Relaxed crystal structures

PbYCl5 (P63/mmc), relaxed in r2SCAN+rVV10:
{"group": "P6_3/mmc", "cell": {"a": 4.893, "c": 17.377}, "sites": [["Pb", "2c", "1/3", "2/3", 0.25], ["Y", "2a", 0, 0, 0], ["Cl", "2d", "1/3", "2/3", 0.75], ["Cl", "4e", 0, 0, 0.1494], ["Cl", "4f", "1/3", "2/3", 0.0373]]}

PbYCl5 (C2/c), relaxed in r2SCAN+rVV10:
{"group": "C2/c", "cell": {"a": 5.363, "b": 18.673, "c": 6.671, "beta": 93.75}, "sites": [["Y", "4e", 0, 0.0775, 0.25], ["Pb", "4e", 0, 0.3219, 0.25], ["Cl", "4e", 0.5, 0.1302, 0.25], ["Cl", "8f", 0.2457, 0.0356, 0.6032], ["Cl", "8f", 0.9971, 0.1933, 0.5057]]}

PbYCl5 (P21/c), relaxed in r2SCAN+rVV10:
{"group": "P2_1/n", "cell": {"a": 15.398, "b": 6.276, "c": 7.323, "beta": 98.25}, "sites": [["Y", "4e", 0.119, 0.2928, 0.0912], ["Pb", "4e", 0.886, 0.2643, 0.417], ["Cl", "4e", 0.0883, 0.1469, 0.4193], ["Cl", "4e", 0.9053, 0.0806, 0.0716], ["Cl", "4e", 0.2188, 0.596, 0.2978], ["Cl", "4e", 0.784, 0.5833, 0.165], ["Cl", "4e", -0.0001, 0.5775, 0.2103]]}

PbYCl5 (Cc), relaxed in r2SCAN+rVV10:
{"group": "Cc", "cell": {"a": 5.454, "b": 18.557, "c": 6.723, "beta": 94.15}, "sites": [["Pb", "4a", 0, 0.1781, 0], ["Y", "4a", 0.0354, 0.4233, 0.9362], ["Cl", "4a", 0.285, 0.4643, 0.2873], ["Cl", "4a", 0.2919, 0.0335, 0.0851], ["Cl", "4a", 0.5023, 0.1875, 0.6994], ["Cl", "4a", 0.5078, 0.1967, 0.1912], ["Cl", "4a", 0.512, 0.3692, 0.9111]]}

PbYCl5 (P-1), relaxed in r2SCAN+rVV10:
{"group": "P-1", "cell": {"a": 8.279, "b": 6.278, "c": 7.317, "alpha": 91.39, "beta": 97.03, "gamma": 111.27}, "sites": [["Y", "2i", 0.2401, 0.414, 0.0864], ["Pb", "2i", 0.7748, 0.1482, 0.4145], ["Cl", "2i", 0.1803, 0.231, 0.412], ["Cl", "2i", 0.8124, 0.9941, 0.0642], ["Cl", "2i", 0.4322, 0.8048, 0.3032], ["Cl", "2i", 0.5658, 0.3792, 0.1751], ["Cl", "2i", -0.0037, 0.5749, 0.2132]]}

PbYCl5 (C2/c), relaxed in r2SCAN+rVV10:
{"group": "C2/c", "cell": {"a": 11.142, "b": 8.362, "c": 10.106, "beta": 111.66}, "sites": [["Y", "4a", 0, 0, 0], ["Pb", "4e", 0, 0.5246, 0.25], ["Cl", "4e", 0, 0.9058, 0.25], ["Cl", "8f", 0.0523, 0.3052, 0.0659], ["Cl", "8f", 0.244, 0.939, 0.0829]]}

PbYCl5 (C2), relaxed in r2SCAN+rVV10:
{"group": "C2", "cell": {"a": 15.298, "b": 6.441, "c": 7.153, "beta": 98.13}, "sites": [["Y", "4c", 0.1131, 0.293, 0.8389], ["Pb", "4c", 0.8828, 0.7477, 0.6665], ["Cl", "4c", 0.0891, 0.1513, 0.1737], ["Cl", "4c", 0.089, 0.9209, 0.6914], ["Cl", "4c", 0.2202, 0.5926, 0.0489], ["Cl", "4c", 0.2129, 0.4211, 0.5827], ["Cl", "2a", 0, 0.5722, 0], ["Cl", "2b", 0, 0.4289, 0.5]]}

PbYCl5 (Pna21), relaxed in r2SCAN+rVV10:
{"group": "Pna2_1", "cell": {"a": 11.899, "b": 7.621, "c": 8.228}, "sites": [["Pb", "4a", 0.1743, 0.0282, 0.997], ["Y", "4a", 0.0043, 0.585, 0.2536], ["Cl", "4a", 0.4208, 0.1668, 0.053], ["Cl", "4a", 0.415, 0.1706, 0.4627], ["Cl", "4a", 0.183, 0.37, 0.2633], ["Cl", "4a", 0.503, 0.5597, 0.259], ["Cl", "4a", 0.2863, 0.8331, 0.2682]]}

PbYCl5 (P21/c), relaxed in r2SCAN+rVV10:
{"group": "P2_1/n", "cell": {"a": 7.551, "b": 12.011, "c": 8.211, "beta": 90.79}, "sites": [["Pb", "4e", 0.0385, 0.1775, 1.0005], ["Y", "4e", 0.5852, 0.0041, 0.2556], ["Cl", "4e", 0.1699, 0.4146, 0.048], ["Cl", "4e", 0.1709, 0.424, 0.4564], ["Cl", "4e", 0.3687, 0.1819, 0.2558], ["Cl", "4e", 0.5556, 0.5025, 0.2558], ["Cl", "4e", 0.8326, 0.2872, 0.2577]]}

PbYCl5 (P21/c), relaxed in r2SCAN+rVV10:
{"group": "P2_1/c", "cell": {"a": 8.22, "b": 7.713, "c": 11.947, "beta": 87.5}, "sites": [["Pb", "4e", 0.0092, 0.0585, 0.1681], ["Y", "4e", 0.2649, 0.583, 0.0021], ["Cl", "4e", 0.0441, 0.174, 0.424], ["Cl", "4e", 0.4568, 0.1621, 0.4123], ["Cl", "4e", 0.2261, 0.3744, 0.1832], ["Cl", "4e", 0.2509, 0.5616, 0.4955], ["Cl", "4e", 0.2329, 0.8359, 0.2842]]}

PbYCl5 (P212121), relaxed in r2SCAN+rVV10:
{"group": "P2_12_12_1", "cell": {"a": 11.788, "b": 8.288, "c": 7.74}, "sites": [["Pb", "4a", 0.1597, 0.0133, 0.3221], ["Y", "4a", 0.0018, 0.2277, 0.8297], ["Cl", "4a", 0.4196, 0.0632, 0.4306], ["Cl", "4a", 0.4296, 0.4756, 0.419], ["Cl", "4a", 0.1894, 0.2251, 0.6354], ["Cl", "4a", 0.4897, 0.2716, 0.8183], ["Cl", "4a", 0.2806, 0.2341, 0.0953]]}

PbYCl5 (Cc), relaxed in r2SCAN+rVV10:
{"group": "Cc", "cell": {"a": 15.459, "b": 6.366, "c": 7.145, "beta": 98.33}, "sites": [["Y", "4a", 0.115, 0.2747, 0.088], ["Pb", "4a", 0.8842, 0.2706, 0.4148], ["Cl", "4a", 0.0971, 0.1003, 0.4201], ["Cl", "4a", 0.9269, 0.1411, 0.0567], ["Cl", "4a", 0.2166, 0.5641, 0.3357], ["Cl", "4a", 0.7758, 0.5935, 0.1862], ["Cl", "4a", 0.0148, 0.571, 0.2545]]}
